Relaxed structures: Fm-3m MnS(100) on Pbca HfO2(010)

2 cells of MnS(100) on 2 of HfO2(010), with [011] along [10-1]; the film is strained by +1.4% and −2.1% in the plane and +0.5% along its normal. The learned potential PET-MAD placed the film on the substrate, for up to three pairs of terminations. DFT then relaxed up to 6 Å on each side of the interface, with the rest of the substrate held and the rest of the film rigid, and the same atoms of each slab alone.

The interface (32 Hf, 28 Mn, 64 O and 28 S atoms), relaxed in r2SCAN+rVV10:
152
Lattice="5.037 5.2138 0 -5.037 5.2138 0 0 0 50.4" pbc="T T F"
O -2.98 3.417 6.919
O 2.057 3.417 6.919
O -0.464 4.408 6.921
O -0.464 9.621 6.921
Hf -1.346 2.945 7.927
Hf -3.865 4.876 7.926
Hf 1.172 4.876 7.926
Hf -1.346 8.159 7.927
O -0.033 1.41 8.735
O -2.551 6.411 8.734
O 2.486 6.411 8.734
O -0.033 6.624 8.735
O -2.48 3.921 9.347
O 0.038 3.901 9.348
O 2.557 3.921 9.347
O 0.038 9.114 9.348
Hf 1.271 2.375 10.182
Hf -1.247 5.445 10.182
Hf 3.79 5.445 10.182
Hf 1.271 7.589 10.182
O 0.634 0.657 11.125
O -1.885 1.951 11.126
O 0.634 5.871 11.125
O -1.885 7.165 11.126
O 0.655 3.249 11.941
O -1.864 4.573 11.94
O 3.173 4.573 11.94
O 0.655 8.463 11.941
Hf -1.23 2.79 12.882
Hf -3.749 5.031 12.882
Hf 1.288 5.031 12.882
Hf -1.23 8.004 12.882
O -0.012 1.242 13.796
O -0.012 6.456 13.796
O -2.531 6.579 13.796
O 2.506 6.579 13.796
O -2.506 3.849 14.264
O 2.531 3.849 14.264
O 0.012 3.972 14.264
O 0.012 9.185 14.264
Hf 1.23 2.424 15.178
Hf -1.288 5.397 15.178
Hf 3.749 5.397 15.178
Hf 1.23 7.638 15.178
O -0.662 1.962 16.112
O -3.181 5.859 16.112
O 1.856 5.859 16.112
O -0.662 7.176 16.112
O 1.856 3.252 16.932
O -0.662 4.569 16.932
O 4.375 4.569 16.932
O 1.856 8.466 16.932
Hf -1.288 2.79 17.866
Hf -3.807 5.031 17.866
Hf 1.23 5.031 17.866
Hf -1.288 8.004 17.866
O 0.012 1.365 18.779
O -2.506 6.456 18.779
O 2.531 6.456 18.779
O 0.012 6.579 18.779
O -0.012 3.849 19.248
O -2.531 3.972 19.248
O 2.506 3.972 19.248
O -0.012 9.063 19.248
Hf 1.288 2.424 20.162
Hf -1.23 5.397 20.162
Hf 3.807 5.397 20.162
Hf 1.288 7.638 20.162
O -1.856 1.965 21.097
O -4.375 5.856 21.097
O 0.662 5.856 21.097
O -1.856 7.179 21.097
O 0.654 3.257 21.918
O -1.864 4.564 21.918
O 3.173 4.564 21.918
O 0.654 8.471 21.918
Hf -1.237 2.807 22.852
Hf -3.756 5.015 22.852
Hf 1.281 5.015 22.852
Hf -1.237 8.021 22.852
O 0.025 1.281 23.717
O -2.493 6.541 23.717
O 0.025 6.494 23.717
O 2.544 6.541 23.717
O -2.534 3.797 24.263
O 2.503 3.797 24.263
O -0.016 4.026 24.263
O -0.016 9.239 24.263
Hf 1.189 2.354 25.128
Hf -1.331 5.468 25.131
Hf 3.706 5.468 25.131
Hf 1.189 7.568 25.128
O -0.718 2.049 25.916
O -3.241 5.773 25.916
O 1.796 5.773 25.916
O -0.718 7.262 25.916
S 1.648 2.773 27.802
S -0.886 5.042 27.801
S 4.151 5.042 27.801
S 1.648 7.987 27.802
Mn -0.879 2.49 27.88
Mn -3.43 5.304 27.873
Mn 1.607 5.304 27.873
Mn -0.879 7.703 27.88
S -0.93 2.58 30.434
Mn 1.581 2.66 30.408
Mn -0.925 5.183 30.425
Mn 4.112 5.183 30.425
S -3.444 5.26 30.434
S 1.593 5.26 30.434
S -0.93 7.793 30.434
Mn 1.581 7.873 30.408
Mn -0.934 2.62 33.011
S 1.584 2.62 33.011
Mn -3.453 5.227 33.011
S -0.934 5.227 33.011
Mn 1.584 5.227 33.011
S 4.103 5.227 33.011
Mn -0.934 7.834 33.011
S 1.584 7.834 33.011
S -0.945 2.631 35.596
Mn 1.573 2.631 35.596
S -3.464 5.238 35.596
Mn -0.945 5.238 35.596
S 1.573 5.238 35.596
Mn 4.092 5.238 35.596
S -0.945 7.845 35.596
Mn 1.573 7.845 35.596
Mn -0.956 2.642 38.18
S 1.563 2.642 38.18
Mn -3.474 5.249 38.18
S -0.956 5.249 38.18
Mn 1.563 5.249 38.18
S 4.081 5.249 38.18
Mn -0.956 7.856 38.18
S 1.563 7.856 38.18
S -0.954 2.638 40.761
Mn 1.565 2.639 40.845
S -3.473 5.245 40.758
Mn -0.955 5.247 40.845
S 1.564 5.245 40.761
Mn 4.083 5.246 40.845
S -0.954 7.852 40.758
Mn 1.564 7.854 40.845
Mn -0.957 2.642 43.282
Mn -3.475 5.248 43.279
Mn 1.562 5.249 43.282
Mn -0.957 7.855 43.279
S 1.562 2.639 43.469
S -0.955 5.244 43.47
S 4.08 5.246 43.469
S 1.564 7.851 43.47

The strained slab of Fm-3m MnS(100) alone (28 Mn and 28 S atoms), relaxed in r2SCAN+rVV10:
56
Lattice="5.037 5.2138 0 -5.037 5.2138 0 0 0 28.8" pbc="T T F"
S 1.615 2.607 6.553
S -0.903 5.214 6.553
S 4.134 5.214 6.553
S 1.615 7.821 6.553
Mn -0.889 2.583 6.763
Mn -3.407 5.189 6.763
Mn 1.63 5.189 6.763
Mn -0.889 7.796 6.763
Mn 1.582 2.632 9.145
Mn -0.937 5.239 9.145
Mn 4.1 5.239 9.145
Mn 1.582 7.845 9.145
S -0.929 2.62 9.245
S -3.447 5.227 9.245
S 1.59 5.227 9.245
S -0.929 7.834 9.245
Mn -0.915 2.611 11.816
S 1.604 2.611 11.816
Mn -3.433 5.218 11.816
S -0.914 5.218 11.816
Mn 1.604 5.218 11.816
S 4.123 5.218 11.816
Mn -0.914 7.824 11.816
S 1.604 7.824 11.816
S -0.925 2.622 14.4
Mn 1.593 2.622 14.4
S -3.444 5.229 14.4
Mn -0.925 5.229 14.4
S 1.593 5.229 14.4
Mn 4.112 5.229 14.4
S -0.925 7.836 14.4
Mn 1.593 7.836 14.4
Mn -0.936 2.633 16.985
S 1.582 2.633 16.985
Mn -3.455 5.24 16.985
S -0.936 5.24 16.985
Mn 1.582 5.24 16.985
S 4.101 5.24 16.985
Mn -0.936 7.847 16.985
S 1.582 7.847 16.985
S -0.934 2.628 19.566
Mn 1.584 2.63 19.649
S -3.453 5.236 19.563
Mn -0.935 5.237 19.649
S 1.584 5.235 19.566
Mn 4.103 5.237 19.649
S -0.935 7.843 19.563
Mn 1.583 7.844 19.649
Mn -0.937 2.633 22.086
Mn -3.455 5.239 22.084
Mn 1.582 5.24 22.086
Mn -0.937 7.846 22.084
S 1.582 2.63 22.274
S -0.935 5.235 22.275
S 4.1 5.237 22.274
S 1.584 7.842 22.275
